Relaxed structures: Fm-3m KBr(100) on Pmn21 Cu3PSe4(110)

6 cells of KBr(100) on 2 of Cu3PSe4(110), with [001] along [001]; the film is strained by +3.1% and −2.9% in the plane and +0.3% along its normal. The learned potential PET-MAD placed the film on the substrate, for up to three pairs of terminations. DFT then relaxed up to 6 Å on each side of the interface, with the rest of the substrate held and the rest of the film rigid, and the same atoms of each slab alone.

The interface (36 Br, 60 Cu, 36 K, 20 P and 80 Se atoms), relaxed in r2SCAN+rVV10:
232
Lattice="6.3565 0 0 0 20.2399 0 0 0 57.6" pbc="T T F"
Se 2.451 2.02 7.259
Se 2.451 12.14 7.259
Se 5.594 4.546 7.766
Se 5.594 14.666 7.766
Cu 0.304 2.481 8.105
Cu 0.304 12.601 8.105
Cu 3.431 3.85 8.322
Cu 3.431 13.97 8.322
Se 2.476 8.785 8.387
Se 2.476 18.905 8.387
Se 5.495 0.533 8.659
Se 5.495 10.653 8.659
P 3.223 0.705 8.888
P 3.223 10.824 8.888
Cu 0.409 8.815 9.411
Cu 0.409 18.934 9.411
Se 2.247 5.24 9.743
Se 2.247 15.36 9.743
P 6.345 5.101 9.781
P 6.345 15.222 9.781
Cu 3.088 7.408 10.175
Cu 3.088 17.528 10.175
Se 5.468 7.13 10.285
Se 5.468 17.25 10.285
Cu 0.092 1.408 10.694
Cu 0.092 11.528 10.694
Se 2.476 1.42 10.93
Se 2.476 11.54 10.93
Se 5.627 3.617 11.326
Cu 3.229 3.7 11.299
Se 5.627 13.737 11.326
Cu 3.229 13.82 11.299
Cu 0.023 8 12.329
Cu 0.023 18.12 12.329
Se 2.4 7.93 12.352
Se 2.4 18.05 12.352
Cu 3.27 0.001 12.689
Se 5.634 0.132 12.672
Cu 3.27 10.121 12.689
Se 5.634 10.252 12.672
Cu 0.092 4.429 13.415
Cu 0.092 14.549 13.415
Se 2.456 4.43 13.548
Se 2.456 14.55 13.548
P 3.2 6.547 13.943
P 3.2 16.667 13.943
Se 5.466 6.517 13.977
Se 5.466 16.637 13.977
P 0.021 0.818 14.713
Se 2.288 0.848 14.678
P 0.021 10.938 14.713
Se 2.288 10.968 14.678
Se 5.634 2.935 15.108
Se 5.634 13.055 15.108
Cu 3.27 2.936 15.241
Cu 3.27 13.056 15.241
Se 2.456 7.233 15.984
Cu 0.092 7.365 15.967
Se 2.456 17.353 15.984
Cu 0.092 17.485 15.967
Cu 3.18 9.517 16.348
Se 5.578 9.556 16.303
Cu 3.18 19.637 16.348
Se 5.578 19.675 16.303
Cu 0.001 3.613 17.319
Cu 0.001 13.733 17.319
Se 2.4 3.575 17.363
Se 2.4 13.694 17.363
Cu 3.27 5.765 17.7
Se 5.634 5.897 17.682
Cu 3.27 15.885 17.7
Se 5.634 16.017 17.682
Cu 0.092 0.074 18.426
Cu 0.092 10.194 18.426
Se 2.456 0.075 18.559
Se 2.456 10.195 18.559
P 3.2 2.192 18.954
Se 5.466 2.162 18.988
P 3.2 12.312 18.954
Se 5.466 12.282 18.988
P 0.021 6.583 19.723
Se 2.288 6.613 19.689
P 0.021 16.703 19.723
Se 2.288 16.733 19.689
Se 5.634 8.7 20.119
Se 5.634 18.82 20.119
Cu 3.27 8.701 20.251
Cu 3.27 18.821 20.251
Se 2.456 2.878 20.995
Cu 0.092 3.009 20.978
Se 2.456 12.998 20.995
Cu 0.092 13.129 20.978
Se 5.578 5.2 21.314
Se 5.578 15.32 21.314
Cu 3.18 5.162 21.358
Cu 3.18 15.282 21.358
Cu 0.001 9.377 22.33
Cu 0.001 19.497 22.33
Se 2.4 9.339 22.374
Se 2.4 19.459 22.374
Cu 3.27 1.41 22.71
Se 5.634 1.542 22.693
Cu 3.27 11.53 22.71
Se 5.634 11.661 22.693
Cu 0.092 5.838 23.437
Cu 0.092 15.959 23.437
Se 2.456 5.84 23.569
Se 2.456 15.96 23.569
Se 5.466 7.926 23.999
P 3.2 7.956 23.965
Se 5.466 18.047 23.999
P 3.2 18.076 23.965
P 0.021 2.228 24.734
Se 2.288 2.257 24.7
P 0.021 12.348 24.734
Se 2.288 12.377 24.7
Se 5.634 4.344 25.129
Se 5.634 14.464 25.129
Cu 3.27 4.345 25.262
Cu 3.27 14.465 25.262
Se 2.456 8.642 26.006
Cu 0.092 8.774 25.988
Se 2.456 18.762 26.006
Cu 0.092 18.894 25.988
Cu 3.178 0.77 26.318
Se 5.551 0.81 26.275
Se 5.542 10.931 26.283
Cu 3.159 10.903 26.357
Se 2.424 5.142 27.344
Cu 0.034 5.036 27.364
Cu 0.029 15.136 27.376
Se 2.422 15.238 27.359
Se 5.634 7.324 27.7
Se 5.616 17.434 27.666
Cu 3.267 7.347 27.961
Cu 3.249 17.445 27.95
Cu 6.281 1.381 28.429
Se 2.304 1.594 28.379
Se 2.27 11.714 28.43
Cu 6.225 11.437 28.476
Se 5.428 3.524 28.94
P 3.159 3.644 28.866
P 3.15 13.761 28.919
Se 5.416 13.617 28.951
Cu 3.528 10.043 29.369
Cu 3.512 20.184 29.405
P 6.338 18.181 29.691
P 0.003 8.008 29.758
Se 2.29 8.157 29.993
Se 2.273 18.303 29.971
Se 5.662 0 30.225
Se 5.643 10.06 30.292
Cu 0.257 14.951 30.402
Cu 0.274 4.782 30.476
Cu 3.435 16.411 30.635
Cu 3.396 6.242 30.656
Se 2.455 4.109 30.927
Se 2.42 14.313 30.961
Se 5.633 16.85 31.318
Se 5.582 6.665 31.378
K 4.068 1.914 33.871
Br 0.886 2.001 33.854
K 4.294 8.742 33.91
K 1.091 11.991 33.871
Br 4.275 12.058 33.865
K 0.858 18.827 33.881
Br 4.146 5.29 34.047
Br 1.134 8.708 34.01
Br 1.042 15.32 34.032
Br 4.016 18.813 34.009
K 0.978 5.371 34.095
K 4.196 15.371 34.103
K 0.949 1.917 37.167
Br 4.128 1.94 37.186
K 1.038 8.694 37.235
Br 4.217 8.668 37.206
K 4.206 12.028 37.178
Br 1.028 12.053 37.191
Br 0.935 18.786 37.189
K 4.115 18.811 37.23
Br 0.986 5.3 37.276
K 4.165 5.304 37.269
K 1.001 15.414 37.259
Br 4.179 15.414 37.277
Br 0.989 1.926 40.495
K 4.167 1.926 40.495
K 0.989 5.299 40.495
Br 4.167 5.299 40.495
Br 0.989 8.672 40.495
K 4.167 8.672 40.495
K 0.989 12.046 40.495
Br 4.167 12.046 40.495
Br 0.989 15.419 40.495
K 4.167 15.419 40.495
K 0.989 18.792 40.495
Br 4.167 18.792 40.495
K 0.989 1.926 43.777
Br 4.167 1.926 43.777
Br 0.989 5.299 43.777
K 4.167 5.299 43.777
K 0.989 8.672 43.777
Br 4.167 8.672 43.777
Br 0.989 12.046 43.777
K 4.167 12.046 43.777
K 0.989 15.419 43.777
Br 4.167 15.419 43.777
Br 0.989 18.792 43.777
K 4.167 18.792 43.777
Br 0.997 1.927 47.05
Br 4.175 5.3 47.05
Br 0.997 8.674 47.05
Br 4.175 12.047 47.05
Br 0.997 15.42 47.05
Br 4.175 18.794 47.05
K 4.175 1.931 47.061
K 0.997 5.304 47.061
K 4.175 8.678 47.061
K 0.997 12.051 47.061
K 4.175 15.424 47.061
K 0.997 18.797 47.061
K 0.991 1.927 50.311
Br 4.17 1.927 50.341
Br 0.992 5.3 50.341
K 4.169 5.3 50.311
K 0.991 8.673 50.311
Br 4.17 8.674 50.341
Br 0.992 12.047 50.341
K 4.169 12.046 50.311
K 0.991 15.42 50.311
Br 4.17 15.42 50.341
Br 0.992 18.794 50.341
K 4.169 18.793 50.311

The strained slab of Fm-3m KBr(100) alone (36 Br and 36 K atoms), relaxed in r2SCAN+rVV10:
72
Lattice="6.3565 0 0 0 20.2399 0 0 0 30.24" pbc="T T F"
Br 0.99 1.908 6.918
Br 4.171 5.276 6.918
Br 0.991 8.656 6.914
Br 4.168 12.03 6.929
Br 0.996 15.399 6.912
K 0.986 18.771 6.942
Br 4.168 18.764 6.921
K 4.168 1.901 6.953
K 0.993 5.279 6.951
K 4.171 8.651 6.955
K 0.988 12.023 6.952
K 4.175 15.39 6.958
K 0.991 1.9 10.197
Br 4.169 1.898 10.208
Br 0.993 5.279 10.21
K 4.172 5.267 10.197
Br 4.169 8.648 10.209
K 0.989 8.651 10.194
Br 0.994 12.025 10.213
K 4.173 12.018 10.206
K 0.995 15.403 10.19
Br 4.181 15.399 10.212
Br 0.99 18.774 10.205
K 4.163 18.76 10.198
Br 0.982 1.917 13.482
K 4.16 1.917 13.482
K 0.982 5.29 13.482
Br 4.16 5.29 13.482
Br 0.982 8.663 13.482
K 4.16 8.663 13.482
K 0.982 12.037 13.482
Br 4.16 12.037 13.482
Br 0.982 15.41 13.482
K 4.16 15.41 13.482
K 0.982 18.783 13.482
Br 4.16 18.783 13.482
K 0.982 1.917 16.765
Br 4.16 1.917 16.765
Br 0.982 5.29 16.765
K 4.16 5.29 16.765
K 0.982 8.663 16.765
Br 4.16 8.663 16.765
Br 0.982 12.037 16.765
K 4.16 12.037 16.765
K 0.982 15.41 16.765
Br 4.16 15.41 16.765
Br 0.982 18.783 16.765
K 4.16 18.783 16.765
Br 0.99 1.918 20.037
K 4.168 1.922 20.049
K 0.99 5.295 20.049
Br 4.168 5.291 20.037
Br 0.99 8.664 20.037
K 4.168 8.668 20.049
K 0.99 12.042 20.049
Br 4.168 12.038 20.037
Br 0.99 15.411 20.037
K 4.168 15.415 20.049
K 0.99 18.788 20.049
Br 4.168 18.784 20.037
K 0.984 1.917 23.298
Br 4.163 1.918 23.328
Br 0.985 5.291 23.328
K 4.162 5.291 23.298
K 0.984 8.664 23.298
Br 4.163 8.664 23.328
Br 0.985 12.038 23.328
K 4.162 12.037 23.298
K 0.984 15.411 23.298
Br 4.163 15.411 23.328
Br 0.985 18.784 23.328
K 4.162 18.784 23.298
